Relaxed structures: amorphous SiO2/HfO2 with an oxide layer of 50% Al and 50% Ti

Each slab has the added oxide between SiO2 below and HfO2 above. Learned potentials melted, quenched and relaxed it. DFT then relaxed only its middle, for up to 12 steps.

A slab (Al4Hf24O110Si24Ti4), relaxed in r2SCAN:
166
Lattice="10.5 0 0 0 10.5 0 0 0 29" pbc="T T F"
O 9.98 6.447 5.372
O 8.835 9.25 5.393
O 1.002 4.284 5.718
O 8.344 1.584 5.8
Si 9.176 7.733 6.011
O 3.7 4.014 6.136
O 8.813 4.104 6.114
O 4.013 0.08 6.174
O 2.123 1.965 6.239
Si 10.143 5.045 6.213
O 7.734 7.048 6.203
O 5.351 8.254 6.167
Si 8.335 0.041 6.322
O 6.27 3.27 6.384
Si 2.203 3.553 6.544
Si 7.845 2.907 6.635
O 1.362 9.98 6.598
O 6.756 10.362 6.661
Si 2.582 0.539 6.826
O 5.545 5.747 6.754
Si 5.262 9.753 6.79
Si 6.294 7.138 6.884
Si 5.084 4.227 6.952
O 10.095 8.07 7.307
O 9.394 0.018 7.577
Si 0.196 9.522 7.663
O 10.331 5.324 7.815
O 1.98 3.914 8.132
O 7.871 2.614 8.25
O 2.798 0.661 8.426
O 6.611 7.559 8.431
O 4.989 9.603 8.377
O 4.756 4.007 8.522
Si 0.583 4.335 8.862
O 10.26 2.956 9.034
O 0.914 9.46 9.112
Si 5.759 8.558 9.365
Si 8.757 2.774 9.621
Si 2.034 10.478 9.689
Si 4.466 3.652 10.075
O 4.643 7.702 10.182
O 0.874 5.077 10.253
O 6.658 9.306 10.482
O 1.231 0.994 10.604
O 9.06 1.525 10.632
O 5.002 2.211 10.641
O 2.933 3.602 10.616
O 8.306 4.04 10.576
O 3.095 9.74 10.629
O 5.202 4.851 10.874
Si 3.776 8.461 11.302
Si 1.623 4.141 11.355
Si 10.484 1.541 11.451
O 0.531 3.028 11.808
O 2.713 7.525 12.033
Si 6.462 9.707 12.045
O 6.43 0.806 12.235
Si 5.187 1.853 12.249
Si 8.358 4.456 12.18
O 4.878 9.106 12.417
Si 5.507 4.841 12.463
O 7.044 5.383 12.637
O 1.928 4.894 12.743
O 10.271 0.742 12.824
O 9.63 5.242 12.773
O 5.372 3.3 12.968
O 7.52 9.087 13.025
O 4.074 1.064 13.122
O 8.186 3.118 13.068
O 4.516 5.818 13.252
Ti 2.895 6.578 13.585
O 1.983 9.994 13.615
Al 0.501 4.92 13.818
Ti 3.729 9.961 14.018
Si 0.584 0.126 14.082
Al 8.346 9.077 14.537
Al 8.787 3.433 14.63
O 1.17 6.348 14.633
O 3.436 7.949 14.577
O 10.129 9.414 14.582
O 0.072 3.481 14.728
O 8.736 7.408 14.944
O 0.909 1.211 15.232
O 5.903 7.829 15.347
O 5.627 4.924 15.544
Hf 7.12 6.251 15.46
O 8.84 2.056 15.712
O 8.512 4.77 15.7
O 4.24 10.007 15.719
O 5.815 2.154 15.759
O 2.919 4.132 15.809
O 7.812 10.097 15.834
Hf 0.176 7.729 15.878
Al 7.218 1.213 16.116
Si 10.496 2.282 16.104
Ti 4.715 3.575 16.21
Ti 4.504 8.225 16.328
O 1.54 8.987 16.515
O 0.135 3.558 17.213
O 3.375 6.734 17.288
O 0.437 6.212 17.43
O 7.484 6.442 17.385
O 9.508 8.287 17.415
O 0.075 1.198 17.508
O 3.169 1.463 17.51
Hf 2.258 4.982 17.45
O 7.476 1.083 17.817
Hf 8.851 4.9 17.817
Hf 1.941 10.411 17.897
O 7.176 3.861 17.957
O 4.221 4.016 17.987
O 5.414 8.244 17.964
Hf 8.986 10.182 18.087
O 3.177 9.294 18.874
O 0.34 9.544 19.024
Hf 3.611 2.432 19.148
O 1.914 3.784 19.096
Hf 7.057 7.486 19.088
Hf 0.16 7.57 19.131
Hf 0.263 2.531 19.225
Hf 3.776 7.497 19.192
Hf 7.343 2.417 19.262
O 7.806 9.242 19.257
O 9.182 3.744 19.438
O 8.945 6.472 19.54
O 1.94 6.63 19.628
O 1.887 1.234 19.713
O 9.075 1.18 19.717
O 5.453 1.713 19.667
O 5.451 6.477 19.799
O 0.196 2.429 21.359
O 3.694 2.427 21.362
O 7.199 2.432 21.365
O 0.2 7.678 21.372
O 3.709 7.681 21.37
O 7.205 7.683 21.375
O 0.2 5.157 21.558
O 3.7 5.158 21.557
O 7.2 5.158 21.564
O 0.201 10.404 21.553
O 3.7 10.405 21.56
O 7.201 10.408 21.566
Hf 1.949 1.022 21.844
Hf 8.952 1.023 21.847
Hf 5.449 1.023 21.851
Hf 1.951 6.273 21.852
Hf 5.452 6.274 21.857
Hf 8.952 6.277 21.857
Hf 0.198 3.687 22.942
Hf 3.697 3.687 22.944
Hf 7.199 3.688 22.949
Hf 0.202 8.941 22.95
Hf 3.702 8.939 22.951
Hf 7.202 8.94 22.956
O 1.947 2.398 23.312
O 5.447 2.397 23.318
O 8.949 2.399 23.316
O 1.954 7.649 23.321
O 8.952 7.65 23.329
O 5.452 7.651 23.326
O 1.949 4.837 23.373
O 5.446 4.837 23.38
O 8.951 4.838 23.377
O 1.948 10.091 23.375
O 5.448 10.09 23.38
O 8.955 10.091 23.377

A slab (Al4Hf24O110Si24Ti4), relaxed in r2SCAN:
166
Lattice="10.5 0 0 0 10.5 0 0 0 29" pbc="T T F"
O 6.786 10.088 5.418
O 1.712 0.873 5.547
O 9.535 0.22 5.624
O 4.285 0.281 5.612
O 4.627 8.132 5.678
O 4.343 5.45 5.925
O 7.779 2.079 5.978
O 3.583 2.873 5.97
O 2.183 6.984 5.993
Si 5.308 9.598 6.029
Si 8.001 0.454 6.156
Si 3.167 1.306 6.179
O 9.868 6.897 6.303
Si 0.483 0.132 6.358
Si 3.774 6.914 6.389
O 8.024 4.979 6.569
O 0.832 9.074 6.632
Si 4.42 4.039 6.753
Si 0.841 7.464 6.781
Si 7.532 3.424 6.901
O 5.934 3.531 6.96
Si 8.569 6.41 7.192
O 7.524 7.674 7.434
O 5.565 9.463 7.626
O 7.997 10.326 7.685
O 0.487 0.898 7.805
O 3.092 1.121 7.784
O 3.866 6.94 8.034
Si 7.041 9.083 8.188
O 8.294 2.97 8.253
O 3.903 4.361 8.267
O 1.005 6.893 8.305
Si 1.804 0.98 8.75
O 9.058 6.115 8.702
Si 3.947 5.738 9.14
O 1.778 2.38 9.526
Si 10.357 6.749 9.453
O 5.285 1.16 9.68
Si 8.486 2.833 9.81
O 6.692 9.25 9.799
O 1.94 10.293 9.819
O 5.447 5.67 9.908
O 9.925 8.232 9.992
O 9.941 3.481 10.077
O 8.589 1.29 10.313
Si 5.567 10.237 10.521
O 3.24 5.732 10.631
Si 0.783 2.796 10.686
O 7.216 3.358 10.656
O 0.45 6.092 10.794
O 4.16 9.446 10.852
Ti 5.788 2.259 11.058
Si 4.72 5.228 11.331
Si 2.644 9.937 11.259
O 4.66 3.607 11.549
Si 10.288 8.714 11.48
O 0.335 1.53 11.596
O 1.51 3.881 11.579
Si 9.294 1.016 11.747
O 1.442 8.784 11.728
O 6.086 0.575 11.854
O 9.353 9.936 11.856
Si 0.591 5.103 12.076
O 2.705 0.587 12.361
O 9.584 4.661 12.455
O 5.279 5.942 12.672
O 9.87 7.711 12.725
O 8.693 1.774 13.027
O 1.426 5.523 13.444
Ti 8.703 3.568 13.618
O 7.023 4.248 13.703
Al 1.791 1.024 13.822
O 7.478 6.828 13.843
O 3.234 8.602 13.8
Si 6.29 5.687 13.952
Hf 1.325 8.166 14.008
O 0.754 10.015 14.043
O 1.437 2.751 14.07
Si 8.805 7.688 14.052
O 3.568 4.131 14.53
Si 1.974 4.213 14.488
O 8.486 9.143 14.631
O 9.702 3.967 14.99
O 9.994 7.022 14.979
O 2.707 0.691 15.378
O 5.569 5.65 15.404
Ti 8.855 0.202 15.61
O 7.487 1.26 15.621
Hf 3.62 9.335 15.565
O 10.292 1.32 15.899
Al 4.631 4.183 15.883
O 1.464 4.879 15.937
O 1.964 8.159 15.918
Ti 10.006 5.48 16.068
O 5.424 8.856 16.185
O 8.351 5.397 16.492
O 6.009 3.326 16.576
Hf 1.297 0.869 17.029
O 3.466 3.808 17.291
O 0.262 9.737 17.353
O 8.204 10.197 17.419
Hf 7.006 1.679 17.623
O 2.84 9.91 17.558
O 8.438 3.114 17.662
Al 2.099 4.926 17.712
O 0.023 6.627 17.668
Hf 6.982 4.762 17.846
Hf 6.548 8.718 17.794
O 2.838 6.576 17.891
O 7.392 6.917 17.991
Hf 1.498 8.13 18.001
O 5.735 0.166 18.314
O 0.635 4.13 18.343
O 0.321 1.364 18.812
O 5.281 5.347 18.818
O 6.122 2.926 18.981
O 5.061 8.192 18.995
Hf 9.706 3.092 19.147
Hf 9.109 6.917 19.112
Hf 9.519 10.188 19.089
Hf 4.241 3.398 19.165
Hf 4.031 10.099 19.183
Al 4.075 6.616 19.282
O 3.274 1.525 19.465
O 8.387 4.965 19.522
O 0.036 8.415 19.455
O 8.281 1.36 19.557
O 8.038 8.686 19.585
O 2.932 4.953 19.67
O 2.72 8.498 19.67
O 9.354 3.236 21.249
O 9.352 6.735 21.25
O 4.103 3.24 21.253
O 4.103 6.739 21.252
O 4.103 10.237 21.252
O 9.352 10.234 21.25
O 1.574 3.236 21.448
O 6.825 3.235 21.447
O 1.575 6.737 21.447
O 6.823 6.735 21.445
O 1.575 10.238 21.448
O 6.823 10.236 21.445
Hf 2.687 1.487 21.736
Hf 7.937 1.486 21.732
Hf 2.687 4.989 21.736
Hf 7.938 4.986 21.732
Hf 2.688 8.488 21.735
Hf 7.937 8.486 21.733
Hf 0.1 3.235 22.836
Hf 5.352 3.236 22.837
Hf 0.1 6.735 22.835
Hf 5.351 6.735 22.836
Hf 0.101 10.235 22.837
Hf 5.351 10.235 22.837
O 4.053 1.489 23.21
O 9.303 1.488 23.207
O 4.053 4.992 23.212
O 9.303 4.987 23.209
O 4.054 8.488 23.211
O 9.303 8.486 23.208
O 1.245 1.485 23.26
O 6.496 1.485 23.259
O 1.244 4.986 23.258
O 6.496 4.984 23.258
O 1.245 8.486 23.26
O 6.496 8.485 23.256

A slab (Al4Hf24O110Si24Ti4), relaxed in r2SCAN:
166
Lattice="10.5 0 0 0 10.5 0 0 0 28" pbc="T T F"
O 10.209 9.089 5.123
O 7.659 10.104 5.113
O 9.969 1.146 5.211
O 5.818 1.536 5.228
O 5.078 9.391 5.188
O 4.571 6.675 5.304
O 2.568 8.235 5.323
O 1.618 2.688 5.474
Si 9.177 10.267 5.644
Si 6.171 0 5.689
O 4.926 4.071 5.675
O 2.42 5.132 5.715
Si 4.148 8.184 5.778
Si 1.2 8.951 5.837
O 1.77 10.483 5.849
O 7.561 3.459 5.863
Si 0.911 1.338 5.98
Si 6.017 2.934 6.067
Si 4.015 5.354 6.092
Si 1.333 4.062 6.308
O 10.188 4.301 6.315
Si 8.727 3.839 6.952
O 0.701 8.116 7.141
O 6.209 0.022 7.319
O 9.097 10.41 7.284
O 4.386 8.223 7.4
O 0.667 1.459 7.579
O 5.759 2.565 7.638
O 4.184 5.686 7.701
O 1.819 3.884 7.83
O 8.077 5.046 7.813
O 8.884 2.545 7.925
Si 9.695 1.157 8.169
Si 5.887 1.155 8.429
Si 4.749 7.035 8.461
O 1.833 6.371 8.718
O 6.361 6.863 8.671
Si 0.97 7.788 8.676
O 4.487 0.804 9.137
Si 1.581 4.849 9.104
Si 7.301 5.627 9.134
O 2.095 8.918 9.119
O 0.046 4.584 9.491
O 7.016 0.975 9.6
O 10.204 7.743 9.579
O 9.768 0.949 9.792
O 4.173 7.489 9.909
O 6.245 4.687 10.039
O 8.388 5.862 10.336
O 2.462 4.438 10.417
Si 2.967 8.49 10.378
Si 4.075 0.77 10.688
O 8.712 3.277 10.658
Si 9.493 4.741 10.684
O 3.082 1.984 10.942
Si 9.278 1.831 11.039
Si 6.789 0.39 11.096
O 3.51 9.839 11.091
O 6.827 9.303 11.305
Si 3.161 3.494 11.498
O 2.075 7.749 11.482
O 5.402 1.022 11.624
Si 5.925 4.915 11.616
O 8.063 1.044 11.936
O 4.594 4.054 11.92
O 10.251 4.8 12.107
O 5.81 6.479 12.052
O 10.271 1.966 12.307
Ti 6.225 8.159 12.6
O 7.01 4.335 12.718
Al 0.54 3.455 12.82
O 2.315 3.282 12.899
Si 1.423 7.648 12.929
O 10.324 7.671 13.043
O 4.848 8.942 13.356
O 2.06 6.276 13.556
O 1.969 8.885 13.9
Ti 8.458 1.44 13.979
O 7.513 8.1 14.001
Si 7.383 4.53 14.272
Al 9.489 7.155 14.442
O 0.524 3.287 14.549
O 6.987 0.715 14.622
O 8.597 5.589 14.582
O 8.306 3.2 14.68
Hf 3.578 9.426 14.83
O 9.686 0.739 15.003
O 3.954 1.027 15.096
Hf 2.532 2.71 15.077
O 3.677 4.353 15.101
O 6.206 4.805 15.297
Hf 2.381 5.917 15.431
O 0.253 6.301 15.513
O 3.84 7.416 15.477
Ti 7.523 8.825 15.744
O 9.374 8.404 15.779
Hf 9.94 4.423 15.876
O 5.5 9.249 15.936
Hf 5.711 0.911 16.38
Al 4.995 4.213 16.443
O 1.501 1.722 16.516
O 1.5 4.249 16.535
Al 10.341 1.168 16.58
O 7.045 7.269 16.798
Ti 5.12 7.525 16.821
O 2.3 9.547 16.755
O 6.363 2.826 17.011
O 7.544 10.26 17.008
O 3.803 2.981 17.123
O 9.524 2.632 17.18
O 1.923 6.854 17.219
Hf 0.54 8.392 17.188
O 4.51 5.72 17.425
O 8.942 5.051 17.55
O 10.223 10.293 17.682
O 4.676 0.423 17.934
Hf 2.16 3.027 18.117
Hf 7.867 3.18 18.294
O 4.302 8.187 18.292
O 9.556 7.93 18.462
Hf 8.026 6.6 18.554
Hf 3.07 10.045 18.568
Hf 3.05 6.569 18.784
Hf 8.481 9.94 18.785
O 2.002 1.228 19.059
O 7.708 1.319 19.096
O 2.097 4.808 19.096
O 6.995 4.869 19.081
O 1.796 8.357 19.096
O 7.151 8.402 19.13
O 0.046 3.063 20.691
O 5.297 3.065 20.696
O 0.051 6.566 20.694
O 5.3 6.563 20.695
O 0.049 10.067 20.694
O 5.3 10.066 20.696
O 2.575 3.065 20.893
O 7.825 3.063 20.891
O 2.579 6.563 20.892
O 7.828 6.564 20.889
O 2.578 10.065 20.892
O 7.826 10.064 20.898
Hf 1.464 1.313 21.177
Hf 6.714 1.314 21.181
Hf 1.464 4.814 21.178
Hf 6.714 4.814 21.178
Hf 1.466 8.314 21.178
Hf 6.715 8.313 21.18
Hf 4.05 3.064 22.283
Hf 9.301 3.063 22.279
Hf 4.052 6.562 22.282
Hf 9.3 6.563 22.279
Hf 4.051 10.064 22.281
Hf 9.304 10.063 22.282
O 0.096 4.813 22.649
O 0.099 1.315 22.651
O 2.906 1.314 22.704
O 5.348 1.315 22.653
O 8.158 1.316 22.707
O 2.905 4.814 22.707
O 5.347 4.813 22.652
O 8.156 4.814 22.702
O 0.098 8.315 22.65
O 2.908 8.315 22.704
O 5.348 8.312 22.652
O 8.157 8.311 22.706

A slab (Al4Hf24O110Si24Ti4), relaxed in r2SCAN:
166
Lattice="10.5 0 0 0 10.5 0 0 0 29" pbc="T T F"
O 7.376 3.233 5.079
O 6.539 0.26 5.487
Si 7.037 1.801 5.864
O 9.09 5.178 5.979
O 6.461 5.6 6.033
Si 7.638 4.477 6.12
O 8.537 1.467 6.392
O 10.352 9.984 6.449
O 4.227 7.091 6.493
O 5.668 2.308 6.604
O 6.605 8.215 6.552
O 0.634 2.072 6.672
O 10.481 7.232 6.707
Si 6.073 9.755 6.704
O 4.453 9.65 6.841
Si 5.798 6.813 6.862
Si 9.944 0.983 6.979
O 2.06 8.692 6.974
O 3.15 3.108 7.069
O 0.946 4.693 7.081
Si 10.15 5.696 7.105
Si 0.469 8.68 7.224
Si 3.575 8.362 7.311
Si 1.544 3.213 7.41
O 7.687 3.846 7.618
Si 4.573 2.698 7.73
O 6.627 10.364 8.12
O 5.784 6.479 8.47
O 9.738 0.863 8.579
O 5.279 3.87 8.645
O 9.519 5.755 8.598
O 4.537 1.378 8.686
O 0.088 8.867 8.806
O 3.736 7.984 8.9
O 1.504 2.949 8.998
Si 6.876 3.673 9.002
Si 5.978 0.838 9.251
O 7.006 2.118 9.409
Si 4.666 6.854 9.58
Si 10.319 10.252 9.604
O 1.291 0.343 9.965
O 7.4 4.808 10.01
Si 8.949 5.319 10.048
O 3.688 5.626 10.004
Si 1.776 1.859 10.248
O 9.749 3.986 10.443
O 5.965 0.354 10.787
O 9.305 10.025 10.833
O 5.244 7.546 10.929
O 3.224 1.643 11.015
O 9.16 6.384 11.239
O 1.494 4.977 11.392
O 0.886 2.382 11.483
Si 2.959 5.626 11.459
Si 0.333 3.879 11.611
O 3.671 9.597 11.688
O 2.861 7.163 11.968
Si 4.199 8.109 12.068
Si 3.459 0.579 12.236
Si 6.404 1.104 12.171
O 6.848 2.653 12.316
Si 8.876 9.789 12.391
O 3.909 4.815 12.487
O 8.269 8.315 12.633
O 7.615 0.255 12.804
Si 8.672 6.74 12.774
O 4.922 1.03 13.009
O 10.155 3.955 13.067
O 7.481 5.644 13.141
O 10.194 10.168 13.242
O 2.267 0.631 13.323
O 4.865 8.054 13.501
Ti 7.027 3.93 13.66
O 9.792 6.726 13.927
Si 0.908 0.224 14.176
Ti 3.804 4.542 14.273
O 2.176 3.723 14.424
O 5.371 3.506 14.513
Ti 0.444 3.401 14.613
O 0.364 1.578 14.923
O 8.072 3.435 14.993
O 3.869 6.026 15.148
O 1.312 9.56 15.193
Hf 4.96 1.362 15.298
Hf 4.449 8.039 15.448
O 4.506 10.005 15.411
Al 9.819 6.393 15.612
O 10.31 4.639 15.781
O 3.428 1.866 16.343
O 8.181 6.024 16.256
O 6.409 1.552 16.548
O 6.025 7.73 16.48
Ti 8.442 4.219 16.718
Al 1.354 8.748 16.69
O 0.127 7.428 16.823
O 2.905 7.88 16.943
O 8.684 2.494 17.932
O 6.991 4.515 17.862
Hf 6.779 6.614 17.872
O 1.406 10.143 17.974
O 9.609 4.854 18.15
Hf 3.255 1.345 18.209
O 5.008 0.16 18.314
Hf 6.902 1.27 18.44
O 4.759 5.947 18.375
Al 3.16 6.741 18.363
O 8.573 10.466 18.382
O 1.583 5.905 18.53
O 1.541 2.474 18.578
Al 10.287 6.568 18.591
O 8.568 7.253 18.617
Hf 10.255 1.426 18.724
O 4.318 2.793 18.856
O 6.471 8.152 19.328
O 0.024 8.097 19.62
O 3.268 8.098 19.568
Hf 8.446 4.063 19.71
Hf 1.335 4.252 19.748
Hf 5.143 4.351 19.695
Hf 8.449 8.976 19.709
O 6.813 2.787 19.789
Hf 4.987 9.371 19.803
Hf 1.574 9.279 19.854
O 10.102 2.85 20.094
O 3.172 0.184 20.191
O 6.87 5.42 20.247
O 6.769 10.497 20.243
O 10.399 0.121 20.252
O 3.229 4.983 20.279
O 10.253 5.469 20.305
O 1.519 4.182 21.891
O 5.013 4.182 21.89
O 8.516 4.187 21.885
O 1.514 9.433 21.888
O 5.022 9.434 21.886
O 8.512 9.435 21.888
O 1.515 1.458 22.088
O 5.019 1.458 22.081
O 8.516 1.463 22.072
O 1.518 6.707 22.083
O 5.016 6.71 22.079
O 8.515 6.71 22.081
Hf 3.265 0.345 22.371
Hf 6.768 0.342 22.37
Hf 10.264 0.345 22.372
Hf 3.267 5.593 22.375
Hf 6.765 5.594 22.37
Hf 10.266 5.596 22.371
Hf 1.516 2.931 23.475
Hf 5.018 2.927 23.472
Hf 8.516 2.929 23.467
Hf 1.516 8.179 23.471
Hf 5.017 8.179 23.47
Hf 8.515 8.18 23.472
O 3.265 4.221 23.849
O 6.764 4.22 23.841
O 10.264 4.223 23.842
O 3.266 9.472 23.84
O 6.765 9.471 23.846
O 10.261 9.472 23.843
O 3.268 1.78 23.898
O 6.771 1.778 23.895
O 10.261 1.781 23.898
O 3.268 7.031 23.899
O 6.765 7.029 23.898
O 10.266 7.031 23.897

A slab (Al4Hf24O110Si24Ti4), relaxed in r2SCAN:
166
Lattice="10.5 0 0 0 10.5 0 0 0 29" pbc="T T F"
O 6.931 1.698 5.486
O 6.355 4.455 5.716
O 7.755 9.486 5.71
O 8.863 3.273 5.835
O 6.727 7.056 5.985
Si 7.271 3.165 6.13
O 9.401 7.14 6.073
Si 6.895 0.259 6.288
O 0.881 2.665 6.323
O 5.298 10.439 6.29
O 4.234 6.1 6.4
Si 8.002 7.991 6.372
Si 5.842 5.8 6.531
O 1.516 6.285 6.539
O 3.029 1.208 6.908
O 3.01 3.944 6.93
Si 10.006 3.238 6.972
Si 2.876 5.554 7.124
Si 10.464 6.344 7.079
Si 2.219 2.569 7.242
O 10.113 4.796 7.418
Si 4.367 0.51 7.493
O 7.133 3.147 7.743
O 7.339 0.576 7.846
O 8.03 8.326 7.957
O 6.109 5.636 8.118
O 9.803 2.257 8.291
O 5.075 1.674 8.396
O 10.271 7.116 8.503
O 4.183 9.731 8.456
Si 6.678 1.872 8.613
O 2.779 5.827 8.724
O 1.797 2.549 8.822
Si 8.895 7.682 9.161
Si 0.351 2.896 9.476
Si 6.344 6.206 9.592
O 5.476 7.571 9.603
O 0.707 4.475 9.793
O 7.93 6.493 9.783
Si 4.606 8.903 9.805
O 7.155 2.276 10.079
Si 2.138 5.23 10.072
O 8.957 8.866 10.282
O 3.315 8.474 10.639
O 3.3 4.259 10.709
O 5.819 5.104 10.693
O 5.497 9.857 10.773
O 10.43 2.471 10.985
O 1.78 6.431 11.046
O 0.855 9.297 10.974
Si 4.697 4.259 11.517
Si 6.778 2.133 11.627
Si 9.928 8.81 11.595
O 5.12 2.567 11.662
Si 2.224 8.921 11.726
O 10.01 7.196 11.846
O 7.249 0.64 11.998
Si 6.199 9.947 12.228
Si 0.583 3.17 12.33
O 2.773 10.325 12.331
Si 0.879 6.508 12.45
O 1.991 2.372 12.489
O 1.112 4.714 12.587
Ti 3.5 1.39 12.687
O 7.494 3.094 12.676
O 6.804 8.607 12.899
O 9.658 9.635 12.948
O 4.58 4.649 13.045
O 1.874 7.868 12.955
O 5.155 0.11 13.277
O 9.925 3.218 13.48
Si 8.422 2.793 14.01
O 0.182 6.322 14.002
O 5.01 7.225 14.237
Si 6.399 7.984 14.375
O 8.461 1.274 14.473
O 3.55 1.431 14.456
Al 4.469 5.603 14.473
Al 9.476 10.372 14.536
O 2.747 5.989 14.678
Hf 1.174 4.609 14.925
O 7.515 6.97 14.989
Al 4.68 10.411 14.997
O 3.24 9.312 15.147
O 1.274 2.663 15.185
O 7.848 3.772 15.158
Hf 9.496 7.022 15.445
Ti 2.466 7.721 15.434
O 6.144 9.303 15.387
O 8.83 9.115 15.589
O 0.354 0.152 15.708
O 0.733 8.042 15.918
Hf 2.167 1.07 15.98
O 5.109 4.92 15.972
O 10.233 5.229 16.249
O 4.26 0.537 16.613
O 2.254 4.472 16.606
Hf 6.816 4.322 16.746
O 2.889 7.513 17.232
Hf 7.31 9.018 17.235
O 9.11 7.709 17.433
Hf 0.043 9.427 17.402
O 9.443 2.708 17.46
O 5.633 2.963 17.54
O 5.649 7.871 17.593
O 2.057 10.06 17.596
O 2.124 2.181 17.692
Hf 0.548 3.853 17.837
Hf 3.813 4.165 17.894
Hf 4.077 9.313 17.876
O 8.736 10.341 17.928
O 7.359 5.64 18.197
O 6.084 10.293 18.203
O 4.743 5.557 18.756
O 2.141 5.138 18.878
Hf 5.503 1.541 19.024
Hf 9.207 1.523 18.994
O 10.021 4.976 19.029
Al 5.965 6.762 19
Hf 9.06 6.58 19.084
Ti 2.264 6.892 19.085
O 0.346 0.123 19.159
Ti 1.995 1.022 19.187
O 0.54 7.723 19.217
O 3.759 0.272 19.312
O 7.377 2.289 19.49
O 0.509 2.575 19.543
O 3.926 2.843 19.49
O 7.372 7.865 19.491
O 3.743 8.038 19.534
O 2.151 1.497 21.145
O 5.654 1.498 21.144
O 9.149 1.491 21.142
O 2.146 6.746 21.142
O 5.652 6.748 21.14
O 9.155 6.741 21.14
O 2.152 4.022 21.333
O 5.651 4.024 21.331
O 9.151 4.017 21.337
O 2.152 9.272 21.334
O 5.651 9.274 21.331
O 9.153 9.268 21.333
Hf 0.402 2.903 21.625
Hf 3.901 2.906 21.626
Hf 7.4 2.904 21.627
Hf 0.401 8.152 21.627
Hf 3.9 8.158 21.623
Hf 7.4 8.155 21.621
Hf 2.152 0.239 22.726
Hf 5.652 0.24 22.725
Hf 9.151 0.237 22.725
Hf 2.151 5.49 22.724
Hf 5.651 5.491 22.722
Hf 9.151 5.489 22.725
O 0.399 1.529 23.097
O 3.902 1.531 23.096
O 7.402 1.531 23.101
O 0.399 6.779 23.101
O 3.9 6.782 23.093
O 7.401 6.782 23.093
O 7.4 9.589 23.148
O 0.403 4.338 23.151
O 3.902 4.341 23.151
O 7.398 4.341 23.151
O 0.402 9.588 23.153
O 3.902 9.589 23.152
